Relaxed point defects in Cd3Se2S5Mg4 (I-4m2)

Each is one defect in a periodic cell, named by the atoms that it adds and removes. Nearby atoms may have rearranged, and its site needn't be the most stable one. Unless it was free, the lattice is the bulk crystal's, which may come from another functional.

One S vacancy (Cd27Mg36S44Se18, charge -1, atomic moments summing to 0.4 μB), relaxed in r2SCAN:
125
Lattice="12.3974 0 0 0 12.3974 0 6.1987 6.1987 20.2638" pbc="T T T"
Cd 4.138 8.24 0.012
Cd 8.262 8.29 0.012
Cd 12.398 8.267 0.008
Se 4.123 2.065 1.622
Se 8.272 2.068 1.626
Se 12.397 2.067 1.593
Se 4.113 6.121 1.588
Se 8.262 6.206 1.636
Se 12.403 6.169 1.613
Se 4.135 10.33 1.628
Se 8.285 10.408 1.588
Se 12.392 10.366 1.61
Cd 2.045 2.063 3.24
Cd 6.196 2.066 3.243
Cd 10.352 2.069 3.241
Cd 6.175 6.18 3.241
Cd 6.22 10.35 3.237
Cd 2.069 6.187 3.251
Cd 10.34 6.19 3.255
Cd 2.06 10.341 3.25
Cd 10.33 10.344 3.251
S 6.199 8.267 4.747
S 2.06 4.124 4.78
S 6.198 4.126 4.779
S 10.338 4.128 4.78
S 2.065 8.264 4.76
S 10.337 8.269 4.762
S 2.062 12.402 4.779
S 6.198 12.402 4.778
S 10.339 12.406 4.782
Mg 4.129 4.126 6.104
Mg 8.269 4.127 6.104
Mg 12.397 4.127 6.12
Mg 4.136 8.267 6.086
Mg 8.264 8.263 6.085
Mg 12.4 8.266 6.099
Mg 4.129 12.4 6.105
Mg 8.268 12.402 6.103
Mg 12.402 12.402 6.12
S 4.133 6.202 7.447
S 8.272 6.201 7.45
S 8.267 10.327 7.448
S 12.4 6.204 7.465
S 4.129 10.327 7.452
S 12.401 10.326 7.467
S 4.132 14.462 7.469
S 8.268 14.462 7.468
S 12.4 14.463 7.49
Mg 6.203 6.2 8.789
Mg 10.33 6.205 8.811
Mg 14.472 6.203 8.806
Mg 6.198 10.328 8.791
Mg 10.328 10.325 8.805
Mg 14.47 10.323 8.815
Mg 10.325 14.447 8.83
Mg 6.2 14.462 8.813
Mg 14.474 14.476 8.833
S 6.2 4.141 10.143
S 10.341 4.133 10.148
S 6.201 8.263 10.133
S 6.201 12.386 10.145
S 14.497 4.156 10.18
S 10.325 8.271 10.165
S 14.476 8.256 10.168
S 10.302 12.372 10.18
S 14.46 12.394 10.154
Mg 8.267 4.126 11.489
Mg 12.408 4.143 11.507
Mg 4.171 4.181 11.549
Mg 4.155 8.259 11.514
Mg 8.249 8.269 11.511
Mg 12.4 8.264 11.518
Mg 8.232 12.346 11.549
Mg 4.137 12.398 11.497
Mg 12.39 12.386 11.507
S 8.283 6.193 12.818
S 12.424 6.199 12.847
S 4.124 10.33 12.828
S 12.374 10.33 12.846
S 4.141 14.472 12.822
S 8.26 14.453 12.821
S 12.399 14.464 12.825
S 4.243 6.245 12.936
S 8.158 10.282 12.935
Mg 10.341 6.224 14.201
Mg 14.497 6.235 14.215
Mg 10.301 10.293 14.214
Mg 14.455 10.304 14.201
Mg 6.201 14.461 14.186
Mg 10.327 14.46 14.18
Mg 14.471 14.466 14.179
Mg 6.334 6.201 14.331
Mg 6.075 10.317 14.344
S 10.257 8.256 15.531
S 14.532 8.274 15.532
S 6.194 12.435 15.544
S 10.318 12.394 15.496
S 14.47 12.401 15.495
S 6.207 16.488 15.543
S 10.326 16.525 15.496
S 14.477 16.531 15.496
Cd 7.696 8.001 16.467
Cd 17.072 8.534 16.497
Cd 12.393 8.265 16.94
Cd 12.395 12.384 16.99
Cd 12.401 16.541 16.991
Cd 16.525 16.631 17.049
Cd 8.272 12.296 17.053
Cd 16.516 12.402 17.052
Cd 8.28 16.526 17.053
Se 16.59 6.451 18.438
Se 8.198 10.077 18.435
Se 12.412 6.208 18.623
Se 8.268 6.258 18.568
Se 12.379 10.321 18.625
Se 16.516 10.284 18.584
Se 8.272 14.408 18.64
Se 12.398 14.462 18.626
Se 16.525 14.521 18.64
Cd 14.574 6.268 20.135
Cd 10.213 10.263 20.132
Cd 6.178 6.201 20.157
Cd 10.304 6.2 20.219
Cd 6.22 10.333 20.16
Cd 14.479 10.335 20.231

One Se vacancy (Cd27Mg36S45Se17, charge +2), relaxed in r2SCAN:
125
Lattice="12.3974 0 0 0 12.3974 0 6.1987 6.1987 20.2638" pbc="T T T"
Cd 4.167 4.191 0.012
Cd 8.231 4.192 0.009
Cd 4.165 12.342 0.009
Cd 8.231 12.343 0.01
Cd 12.398 8.266 0.085
Se 4.077 2.066 1.606
Se 8.323 2.068 1.606
Se 4.157 6.226 1.64
Se 8.244 6.227 1.638
Se 4.155 10.309 1.639
Se 8.245 10.309 1.639
Se 12.398 6.122 1.676
Se 12.398 10.408 1.676
Cd 6.2 2.07 3.235
Cd 2.123 6.228 3.274
Cd 6.201 6.214 3.313
Cd 10.276 6.227 3.275
Cd 2.123 10.305 3.275
Cd 6.2 10.322 3.311
Cd 10.276 10.305 3.275
Cd 2.501 2.068 3.629
Cd 9.9 2.067 3.63
S 6.2 4.119 4.762
S 2.07 4.185 4.813
S 10.33 4.184 4.813
S 2.064 8.266 4.777
S 6.2 8.268 4.795
S 10.335 8.266 4.777
S 2.071 12.348 4.813
S 10.329 12.347 4.814
S 6.199 12.416 4.761
Mg 4.135 8.267 6.132
Mg 8.265 8.266 6.133
Mg 12.399 8.266 6.128
Mg 12.398 4.139 6.173
Mg 4.166 4.17 6.167
Mg 8.233 4.17 6.167
Mg 4.167 12.363 6.168
Mg 8.232 12.362 6.168
Mg 12.398 12.394 6.173
S 4.133 14.466 7.43
S 8.266 14.465 7.43
S 4.138 6.218 7.474
S 8.261 6.218 7.474
S 12.399 6.21 7.46
S 4.137 10.314 7.475
S 8.262 10.314 7.474
S 12.399 10.323 7.46
S 12.399 14.465 7.455
Mg 6.2 6.216 8.829
Mg 10.333 6.205 8.817
Mg 14.464 6.206 8.818
Mg 6.2 10.316 8.83
Mg 10.333 10.326 8.819
Mg 14.463 10.326 8.819
Mg 6.2 14.465 8.798
Mg 10.324 14.465 8.806
Mg 14.473 14.465 8.807
S 6.199 4.131 10.126
S 10.328 4.131 10.129
S 14.467 4.132 10.13
S 10.334 8.265 10.147
S 14.462 8.265 10.149
S 6.198 12.401 10.127
S 10.328 12.401 10.129
S 14.468 12.401 10.129
S 6.199 8.265 10.168
Mg 4.135 4.128 11.472
Mg 8.264 4.128 11.471
Mg 12.397 4.132 11.465
Mg 4.128 8.265 11.49
Mg 8.271 8.264 11.49
Mg 12.397 8.265 11.485
Mg 4.134 12.404 11.473
Mg 8.263 12.403 11.472
Mg 12.398 12.399 11.465
S 4.13 6.19 12.818
S 8.267 6.19 12.818
S 12.397 6.192 12.812
S 4.131 10.341 12.818
S 8.268 10.34 12.817
S 12.397 10.339 12.811
S 4.135 14.465 12.822
S 8.263 14.464 12.82
S 12.397 14.464 12.799
Mg 6.199 6.177 14.131
Mg 10.335 6.193 14.137
Mg 14.459 6.194 14.137
Mg 10.336 10.338 14.137
Mg 14.459 10.338 14.137
Mg 6.2 10.354 14.13
Mg 10.339 14.464 14.13
Mg 14.454 14.466 14.13
Mg 6.199 14.464 14.151
S 6.2 8.265 15.448
S 10.347 8.265 15.473
S 14.449 8.266 15.473
S 6.199 12.4 15.505
S 10.348 12.404 15.476
S 14.448 12.405 15.475
S 6.198 16.528 15.505
S 10.346 16.524 15.477
S 14.446 16.525 15.477
Cd 8.258 8.265 16.89
Cd 16.539 8.264 16.888
Cd 8.294 12.428 16.942
Cd 16.501 12.431 16.941
Cd 8.292 16.497 16.942
Cd 16.499 16.5 16.942
Cd 12.398 8.264 16.968
Cd 12.398 12.392 16.973
Cd 12.396 16.535 16.973
Se 8.346 6.216 18.574
Se 12.397 6.21 18.627
Se 16.449 6.218 18.576
Se 8.347 10.312 18.575
Se 12.398 10.321 18.626
Se 16.446 10.314 18.572
Se 12.398 14.464 18.606
Se 8.23 14.464 18.65
Se 16.566 14.466 18.65
Cd 6.198 10.833 19.843
Cd 6.198 18.095 19.846
Cd 10.338 14.465 20.222
Cd 14.458 14.467 20.222

One Cd vacancy (Cd26Mg36S45Se18, charge -2), relaxed in r2SCAN:
125
Lattice="12.3974 0 0 0 12.3974 0 6.1987 6.1987 20.2638" pbc="T T T"
Cd 4.098 4.102 0
Cd 8.293 4.101 -0.001
Cd 4.102 8.296 -0.001
Cd 8.296 8.295 0
Cd 12.393 3.966 0.097
Cd 12.399 8.433 0.096
Se 12.395 1.804 1.507
Se 12.399 10.594 1.505
Se 4.109 2.041 1.632
Se 8.282 2.039 1.633
Se 4.125 6.199 1.623
Se 8.269 6.198 1.623
Se 12.395 6.2 1.576
Se 4.113 10.357 1.633
Se 8.285 10.357 1.632
Cd 1.939 2.065 3.178
Cd 6.196 2.052 3.21
Cd 10.452 2.065 3.18
Cd 2.032 6.199 3.237
Cd 6.197 6.199 3.242
Cd 10.361 6.199 3.239
Cd 1.943 10.332 3.18
Cd 6.2 10.347 3.211
Cd 10.456 10.331 3.177
S 2.059 4.124 4.749
S 6.198 4.124 4.752
S 10.337 4.124 4.751
S 2.061 8.273 4.75
S 6.198 8.274 4.753
S 10.337 8.273 4.75
S 2.065 12.398 4.757
S 6.199 12.398 4.763
S 10.332 12.397 4.757
Mg 4.124 4.125 6.063
Mg 8.27 4.126 6.064
Mg 12.397 4.131 6.074
Mg 4.126 8.273 6.064
Mg 8.271 8.273 6.064
Mg 12.398 8.267 6.074
Mg 4.119 12.399 6.059
Mg 8.278 12.397 6.06
Mg 12.397 12.397 6.059
S 4.13 6.199 7.429
S 8.264 6.2 7.429
S 12.397 6.199 7.441
S 4.133 10.334 7.438
S 8.263 10.332 7.44
S 12.398 10.331 7.443
S 4.132 14.463 7.439
S 8.263 14.463 7.438
S 12.397 14.464 7.443
Mg 6.197 6.199 8.771
Mg 10.328 6.199 8.776
Mg 14.465 6.2 8.778
Mg 6.198 10.332 8.777
Mg 10.331 10.333 8.776
Mg 14.463 10.333 8.777
Mg 6.198 14.464 8.775
Mg 10.331 14.462 8.775
Mg 14.463 14.462 8.776
S 6.197 4.134 10.128
S 10.329 4.132 10.13
S 14.463 4.132 10.131
S 6.198 8.263 10.128
S 10.329 8.266 10.131
S 14.463 8.266 10.133
S 6.197 12.398 10.131
S 10.332 12.398 10.135
S 14.462 12.398 10.136
Mg 4.133 4.133 11.487
Mg 8.262 4.133 11.486
Mg 12.396 4.131 11.485
Mg 4.133 8.265 11.488
Mg 8.262 8.265 11.488
Mg 12.395 8.267 11.487
Mg 4.132 12.398 11.488
Mg 8.263 12.398 11.487
Mg 12.396 12.399 11.492
S 4.131 6.199 12.82
S 8.263 6.199 12.82
S 12.396 6.199 12.822
S 4.132 10.332 12.824
S 8.262 10.333 12.824
S 12.395 10.332 12.834
S 4.133 14.464 12.824
S 8.263 14.464 12.824
S 12.396 14.466 12.835
Mg 6.197 6.199 14.204
Mg 10.327 6.199 14.189
Mg 14.464 6.198 14.189
Mg 6.197 10.318 14.203
Mg 10.321 10.325 14.199
Mg 14.469 10.325 14.199
Mg 6.198 14.477 14.204
Mg 10.322 14.471 14.199
Mg 14.47 14.471 14.199
S 6.196 8.264 15.506
S 10.319 8.26 15.513
S 14.468 8.259 15.512
S 6.197 12.397 15.499
S 10.321 12.398 15.51
S 14.471 12.398 15.51
S 6.197 16.531 15.506
S 10.323 16.537 15.513
S 14.472 16.536 15.514
Cd 12.394 8.235 17.024
Cd 12.396 12.398 17.021
Cd 12.397 16.564 17.026
Cd 8.26 8.142 17.087
Cd 16.527 8.141 17.082
Cd 8.249 12.399 17.052
Cd 16.543 12.398 17.053
Cd 8.264 16.657 17.083
Cd 16.53 16.655 17.086
Se 8.235 10.313 18.631
Se 12.394 10.327 18.64
Se 16.552 10.311 18.629
Se 8.24 14.486 18.629
Se 12.398 14.47 18.639
Se 16.555 14.485 18.631
Se 12.395 6.201 18.686
Se 8 6.199 18.758
Se 16.789 6.201 18.757
Cd 10.162 6.198 20.167
Cd 14.627 6.198 20.165

One interstitial S atom (Cd27Mg36S46Se18, charge -2), relaxed in r2SCAN:
127
Lattice="12.3974 0 0 0 12.3974 0 6.1987 6.1987 20.2638" pbc="T T T"
Cd 0.083 8.267 0.036
Se 4.019 2.028 1.486
Se 8.246 2.039 1.566
Se 12.422 2.044 1.567
Se 8.237 6.194 1.645
Se 8.219 10.31 1.648
Se 4.143 6.215 1.652
Se 12.381 6.196 1.66
Se 4.126 10.307 1.653
Se 12.386 10.326 1.672
Cd 6.084 1.963 3.068
Cd 10.348 1.986 3.165
Cd 2.054 2.007 3.252
Cd 2.061 6.212 3.29
Cd 10.292 6.207 3.316
Cd 6.185 10.232 3.349
Cd 10.284 10.244 3.306
Cd 2.056 10.289 3.309
Cd 6.206 6.253 3.36
S 6.052 4.004 4.55
S 10.328 4.038 4.665
S 2.061 4.087 4.702
S 6.123 12.406 4.676
S 10.318 12.374 4.709
S 2.013 8.247 4.823
S 10.268 8.229 4.84
S 2.014 12.373 4.777
S 6.262 8.253 4.91
Mg 8.141 3.852 5.801
Mg 12.395 4.048 6.015
Mg 8.204 12.433 5.999
Mg 4.117 4.115 6.054
Mg 4.122 8.256 6.121
Mg 12.334 12.323 6.135
Mg 4.105 12.393 6.082
Mg 12.306 8.235 6.204
Mg 8.383 8.224 6.564
S 7.988 5.781 7.099
S 12.385 6.07 7.378
S 4.065 6.161 7.407
S 4.081 10.346 7.42
S 8.182 10.574 7.427
S 8.249 14.424 7.391
S 12.378 14.427 7.411
S 4.113 14.465 7.405
S 12.334 10.308 7.529
Mg 10.127 5.843 8.405
Mg 6.194 6.161 8.703
Mg 6.189 14.478 8.746
Mg 14.415 6.181 8.775
S 9.399 8.001 8.818
Mg 14.433 10.333 8.792
Mg 6.175 10.381 8.756
Mg 10.305 14.417 8.77
Mg 14.448 14.457 8.759
Mg 10.297 10.214 9.076
S 6.104 8.256 10.031
S 6.177 4.127 10.117
S 10.328 4.087 10.101
S 14.467 4.12 10.112
S 14.494 8.257 10.125
S 14.465 12.414 10.108
S 6.139 12.453 10.113
S 10.332 12.469 10.204
Mg 8.353 8.285 11.169
Mg 8.255 4.156 11.437
S 10.578 9.147 11.424
Mg 4.132 4.144 11.465
Mg 12.406 4.176 11.45
Mg 4.159 8.283 11.463
Mg 4.113 12.401 11.48
Mg 8.204 12.414 11.476
Mg 12.433 12.41 11.521
Mg 12.747 8.453 11.829
S 8.267 6.246 12.711
S 4.156 6.209 12.821
S 4.16 10.343 12.839
S 8.014 10.406 12.8
S 4.121 14.478 12.82
S 8.239 14.509 12.809
S 12.429 14.529 12.822
S 12.52 6.196 12.858
S 12.801 10.607 13.112
Mg 10.363 10.206 13.662
Mg 10.349 6.289 14.021
Mg 6.255 6.248 14.103
Mg 6.191 14.482 14.146
Mg 10.332 14.468 14.105
Mg 14.539 6.191 14.221
Mg 6.152 10.384 14.228
Mg 14.474 14.478 14.177
Mg 14.724 10.451 14.42
S 10.337 12.327 15.316
S 10.357 8.324 15.391
S 10.339 16.577 15.404
S 6.209 8.272 15.52
S 14.497 16.529 15.537
S 6.209 16.567 15.458
S 14.543 8.265 15.562
S 6.178 12.464 15.552
S 14.578 12.537 15.675
Cd 8.34 8.307 16.921
Cd 12.377 8.3 16.917
Cd 8.355 12.404 16.874
Cd 12.332 12.388 16.872
Cd 8.298 16.53 16.919
Cd 12.369 16.533 16.943
Cd 16.578 16.53 16.986
Cd 16.595 8.243 17.06
Cd 16.62 12.499 17.158
Se 8.264 6.203 18.552
Se 12.389 6.212 18.573
Se 8.274 10.371 18.578
Se 12.392 10.356 18.586
Se 12.37 14.45 18.579
Se 8.283 14.46 18.574
Se 16.542 6.17 18.662
Se 16.547 10.34 18.665
Se 16.559 14.562 18.745
Cd 14.44 10.345 20.248
Cd 10.329 10.379 20.232
Cd 10.326 14.459 20.248
Cd 6.245 18.544 20.243
Cd 10.317 18.508 20.194
Cd 14.432 18.543 20.235
Cd 6.242 10.353 20.259
Cd 14.406 14.451 20.261

One interstitial S atom (Cd27Mg36S46Se18, charge -1, atomic moments summing to 0.7 μB), relaxed in r2SCAN:
127
Lattice="12.3974 0 0 0 12.3974 0 6.1987 6.1987 20.2638" pbc="T T T"
Cd 0.053 8.266 0.019
Se 4.059 2.038 1.525
Se 8.249 2.049 1.58
Se 12.409 2.052 1.579
Se 4.149 6.209 1.64
Se 8.248 6.196 1.637
Se 12.385 6.199 1.649
Se 4.137 10.309 1.643
Se 8.236 10.315 1.64
Se 12.388 10.325 1.658
Cd 6.121 2.008 3.126
Cd 2.058 2.021 3.239
Cd 10.339 2.018 3.186
Cd 2.07 6.208 3.267
Cd 10.304 6.214 3.295
Cd 6.208 6.256 3.324
Cd 2.065 10.303 3.282
Cd 6.195 10.266 3.322
Cd 10.298 10.278 3.292
S 6.098 4.057 4.612
S 2.073 4.099 4.703
S 10.333 4.073 4.691
S 6.138 12.412 4.696
S 10.315 12.39 4.723
S 10.297 8.247 4.827
S 2.049 8.252 4.793
S 2.028 12.381 4.762
S 6.266 8.266 4.873
Mg 8.177 3.95 5.871
Mg 12.412 4.064 6.013
Mg 8.212 12.446 6.012
Mg 4.121 4.117 6.059
Mg 12.363 8.246 6.149
Mg 4.139 8.26 6.108
Mg 4.106 12.399 6.079
Mg 12.354 12.35 6.107
Mg 8.355 8.26 6.41
S 8.081 5.919 7.192
S 12.419 6.101 7.372
S 4.102 6.169 7.407
S 4.085 10.345 7.418
S 8.192 10.517 7.415
S 12.383 14.441 7.408
S 4.114 14.465 7.414
S 8.243 14.454 7.398
S 12.339 10.314 7.484
Mg 10.235 5.851 8.469
Mg 6.193 6.181 8.741
Mg 14.452 6.167 8.766
Mg 14.428 10.33 8.779
Mg 6.16 10.372 8.764
Mg 10.31 14.446 8.754
Mg 6.184 14.48 8.757
Mg 14.448 14.451 8.761
Mg 10.268 10.311 8.913
S 9.453 7.974 9.064
S 6.186 4.135 10.122
S 10.341 4.082 10.126
S 14.472 4.114 10.115
S 14.504 8.246 10.102
S 6.104 8.273 10.066
S 6.148 12.439 10.115
S 14.453 12.4 10.111
S 10.313 12.483 10.162
S 10.614 9.136 11.163
Mg 8.278 8.32 11.314
Mg 8.258 4.159 11.45
Mg 4.134 4.14 11.469
Mg 12.418 4.133 11.463
Mg 4.141 8.277 11.474
Mg 4.108 12.403 11.475
Mg 8.214 12.427 11.466
Mg 12.404 12.394 11.488
Mg 12.736 8.353 11.76
S 8.272 6.248 12.743
S 4.146 6.204 12.823
S 4.134 10.343 12.833
S 8.071 10.395 12.814
S 4.122 14.474 12.817
S 8.242 14.502 12.811
S 12.416 14.484 12.822
S 12.483 6.168 12.855
S 12.667 10.507 13.038
Mg 10.327 10.231 13.821
Mg 6.238 6.235 14.124
Mg 10.339 6.222 14.08
Mg 10.326 14.447 14.121
Mg 14.52 6.174 14.214
Mg 6.143 10.374 14.219
Mg 6.189 14.481 14.151
Mg 14.469 14.467 14.17
Mg 14.638 10.409 14.359
S 10.339 8.288 15.403
S 10.32 12.32 15.357
S 10.334 16.536 15.437
S 6.198 8.272 15.508
S 14.513 8.252 15.537
S 6.176 12.449 15.533
S 14.487 16.514 15.526
S 6.205 16.559 15.466
S 14.53 12.489 15.615
Cd 8.309 8.288 16.941
Cd 12.372 8.28 16.933
Cd 8.321 12.392 16.911
Cd 12.332 12.377 16.904
Cd 8.282 16.522 16.947
Cd 16.568 8.25 17.041
Cd 12.378 16.515 16.964
Cd 16.565 16.53 16.987
Cd 16.58 12.471 17.101
Se 8.264 6.197 18.574
Se 12.389 6.2 18.581
Se 16.534 6.178 18.648
Se 12.388 10.337 18.591
Se 16.536 10.341 18.647
Se 8.269 10.351 18.591
Se 12.375 14.436 18.59
Se 8.274 14.451 18.588
Se 16.548 14.53 18.704
Cd 14.442 10.342 20.246
Cd 10.329 10.363 20.237
Cd 10.324 14.458 20.248
Cd 10.324 18.531 20.214
Cd 6.226 18.558 20.246
Cd 14.438 18.559 20.24
Cd 6.222 10.35 20.254
Cd 14.421 14.455 20.257

One interstitial Se atom (Cd27Mg36S45Se19, charge -2), relaxed in r2SCAN:
127
Lattice="12.3974 0 0 0 12.3974 0 6.1987 6.1987 20.2638" pbc="T T T"
Cd 8.205 8.246 0.014
Cd 0.089 8.262 0.038
Se 4.009 2.017 1.468
Se 8.257 2.027 1.565
Se 12.456 2.04 1.556
Se 4.148 6.208 1.649
Se 4.121 10.308 1.645
Se 8.243 6.182 1.653
Se 12.392 6.192 1.662
Se 8.226 10.31 1.651
Se 12.402 10.325 1.671
Cd 6.076 1.927 3.036
Cd 10.38 1.947 3.136
Cd 2.073 2.013 3.269
Cd 2.072 6.209 3.291
Cd 10.302 6.178 3.319
Cd 6.18 10.238 3.33
Cd 10.299 10.236 3.295
Cd 2.066 10.297 3.318
Cd 6.21 6.219 3.361
S 6.045 3.962 4.518
S 10.377 3.994 4.634
S 2.101 4.094 4.717
S 6.124 12.398 4.673
S 10.328 12.357 4.706
S 2.023 8.248 4.825
S 10.283 8.219 4.823
S 2.017 12.373 4.792
S 6.242 8.249 4.875
Mg 8.164 3.761 5.711
Mg 12.427 4.027 6.006
Mg 8.21 12.414 5.988
Mg 4.162 4.145 6.081
Mg 4.127 8.258 6.134
Mg 12.332 12.3 6.15
Mg 4.113 12.402 6.093
Mg 12.317 8.226 6.193
Mg 8.335 8.203 6.451
S 8.03 5.724 6.925
S 12.409 6.06 7.364
S 4.158 6.189 7.444
S 4.076 10.353 7.426
S 8.177 10.545 7.401
S 8.266 14.402 7.376
S 12.389 14.411 7.413
S 4.134 14.478 7.412
S 12.297 10.279 7.551
Mg 10.13 5.731 8.307
Mg 6.409 6.295 8.705
Mg 6.216 14.517 8.745
Mg 14.464 6.188 8.756
Mg 14.419 10.329 8.794
Mg 6.174 10.39 8.771
Mg 10.313 14.386 8.767
Mg 14.465 14.462 8.756
Se 9.166 7.874 8.913
Mg 10.233 10.185 9.098
S 10.341 4.057 10.086
S 14.488 4.13 10.099
S 6.227 4.197 10.08
S 6.028 8.33 10.124
S 14.45 8.256 10.127
S 14.468 12.416 10.102
S 6.153 12.48 10.109
S 10.323 12.446 10.21
Mg 4.17 4.181 11.429
Mg 8.273 4.187 11.433
Mg 12.419 4.177 11.429
Mg 8.239 8.351 11.363
Mg 4.081 8.308 11.507
S 10.525 9.127 11.452
Mg 4.121 12.419 11.472
Mg 8.201 12.442 11.49
Mg 12.436 12.415 11.513
Mg 12.702 8.441 11.826
S 4.136 6.216 12.834
S 8.241 6.244 12.771
S 4.133 14.509 12.794
S 8.245 14.536 12.811
S 12.436 14.533 12.81
S 12.505 6.187 12.859
S 4.141 10.379 12.86
S 8.005 10.467 12.872
S 12.793 10.604 13.094
Mg 10.371 10.221 13.681
Mg 10.345 6.296 14.036
Mg 6.22 6.245 14.135
Mg 6.189 14.498 14.14
Mg 10.341 14.48 14.101
Mg 14.521 6.189 14.225
Mg 14.486 14.494 14.158
Mg 6.117 10.407 14.265
Mg 14.701 10.465 14.427
S 10.345 12.343 15.319
S 10.355 8.334 15.4
S 10.342 16.579 15.41
S 6.191 8.283 15.528
S 14.492 16.528 15.541
S 6.191 16.564 15.475
S 14.532 8.271 15.56
S 6.165 12.493 15.567
S 14.569 12.556 15.668
Cd 8.33 8.311 16.917
Cd 12.373 8.303 16.924
Cd 8.354 12.412 16.867
Cd 12.333 12.401 16.88
Cd 8.293 16.524 16.909
Cd 12.366 16.527 16.948
Cd 16.563 16.526 17
Cd 16.576 8.25 17.067
Cd 16.603 12.513 17.163
Se 8.264 6.2 18.536
Se 12.393 6.21 18.571
Se 8.277 10.377 18.57
Se 12.396 10.361 18.588
Se 8.284 14.462 18.575
Se 12.373 14.452 18.592
Se 16.546 6.174 18.665
Se 16.546 10.349 18.666
Se 16.555 14.565 18.764
Cd 10.329 10.377 20.226
Cd 6.256 18.539 20.238
Cd 10.312 18.498 20.177
Cd 14.436 18.535 20.231
Cd 14.441 10.338 20.252
Cd 6.248 10.354 20.253
Cd 10.322 14.453 20.25

One interstitial Se atom (Cd27Mg36S45Se19, charge -1, atomic moments summing to 0.6 μB), relaxed in r2SCAN:
127
Lattice="12.3974 0 0 0 12.3974 0 6.1987 6.1987 20.2638" pbc="T T T"
Cd 0.06 8.262 0.02
Cd 8.218 8.252 0.001
Se 4.065 2.034 1.508
Se 8.254 2.045 1.581
Se 12.419 2.05 1.579
Se 4.152 6.209 1.636
Se 8.254 6.189 1.641
Se 12.397 6.194 1.649
Se 4.133 10.313 1.637
Se 8.234 10.317 1.64
Se 12.396 10.327 1.653
Cd 6.118 1.992 3.114
Cd 2.074 2.007 3.23
Cd 10.347 2 3.181
Cd 2.08 6.21 3.27
Cd 6.21 6.246 3.318
Cd 10.316 6.198 3.29
Cd 2.067 10.299 3.284
Cd 6.189 10.271 3.311
Cd 10.305 10.273 3.278
S 6.097 4.043 4.595
S 2.105 4.088 4.686
S 10.35 4.056 4.686
S 6.138 12.408 4.696
S 10.319 12.377 4.721
S 10.303 8.24 4.81
S 2.046 8.252 4.799
S 2.035 12.376 4.763
S 6.256 8.266 4.857
Mg 8.178 3.913 5.835
Mg 12.446 4.031 5.981
Mg 8.214 12.43 6.008
Mg 4.138 4.124 6.064
Mg 4.138 8.262 6.111
Mg 12.359 12.336 6.103
Mg 4.111 12.4 6.083
Mg 12.354 8.236 6.155
Mg 8.343 8.256 6.356
S 8.078 5.896 7.133
S 12.452 6.067 7.334
S 4.124 6.177 7.416
S 4.086 10.346 7.422
S 8.195 10.505 7.415
S 8.251 14.441 7.39
S 12.392 14.428 7.402
S 4.125 14.47 7.414
S 12.335 10.308 7.493
Mg 10.267 5.71 8.377
Mg 6.232 6.208 8.744
Mg 10.317 14.416 8.748
Mg 14.463 6.169 8.762
Mg 14.428 10.333 8.783
Mg 6.162 10.375 8.77
Mg 6.195 14.489 8.758
Mg 14.458 14.455 8.759
Mg 10.271 10.332 8.937
Se 9.444 7.882 9.088
S 10.348 4.04 10.122
S 14.478 4.118 10.111
S 6.199 4.151 10.114
S 14.473 8.247 10.104
S 6.079 8.291 10.095
S 6.156 12.447 10.114
S 14.457 12.406 10.109
S 10.315 12.484 10.184
S 10.551 9.167 11.227
Mg 8.264 4.174 11.449
Mg 8.213 8.346 11.42
Mg 12.424 4.139 11.459
Mg 4.143 4.151 11.464
Mg 4.106 8.289 11.484
Mg 4.113 12.413 11.473
Mg 8.208 12.441 11.484
Mg 12.416 12.406 11.501
Mg 12.691 8.372 11.755
S 4.134 6.211 12.824
S 8.254 6.242 12.778
S 12.47 6.177 12.848
S 4.125 10.358 12.837
S 4.126 14.485 12.812
S 8.242 14.519 12.819
S 12.424 14.496 12.827
S 8.036 10.433 12.862
S 12.683 10.52 13.042
Mg 10.329 10.237 13.796
Mg 6.214 6.234 14.143
Mg 10.336 6.23 14.089
Mg 10.33 14.455 14.122
Mg 14.506 6.184 14.211
Mg 6.187 14.49 14.155
Mg 14.476 14.478 14.173
Mg 6.109 10.394 14.252
Mg 14.638 10.422 14.369
S 10.338 8.303 15.398
S 10.324 12.325 15.351
S 10.335 16.541 15.441
S 6.183 8.279 15.517
S 14.507 8.26 15.539
S 14.484 16.525 15.527
S 6.195 16.561 15.478
S 6.162 12.471 15.552
S 14.532 12.503 15.623
Cd 8.307 8.299 16.931
Cd 12.366 8.291 16.931
Cd 8.324 12.397 16.9
Cd 12.329 12.386 16.901
Cd 8.28 16.524 16.946
Cd 16.555 8.253 17.049
Cd 12.378 16.518 16.965
Cd 16.555 16.532 16.997
Cd 16.569 12.48 17.121
Se 8.264 6.205 18.561
Se 12.393 6.207 18.576
Se 12.392 10.346 18.589
Se 8.27 10.358 18.584
Se 12.379 14.44 18.592
Se 8.276 14.452 18.585
Se 16.535 6.182 18.654
Se 16.536 10.343 18.655
Se 16.545 14.538 18.72
Cd 14.44 10.337 20.248
Cd 10.33 10.365 20.23
Cd 10.326 14.458 20.244
Cd 10.323 18.527 20.198
Cd 6.234 18.561 20.239
Cd 14.437 18.558 20.238
Cd 6.229 10.346 20.251
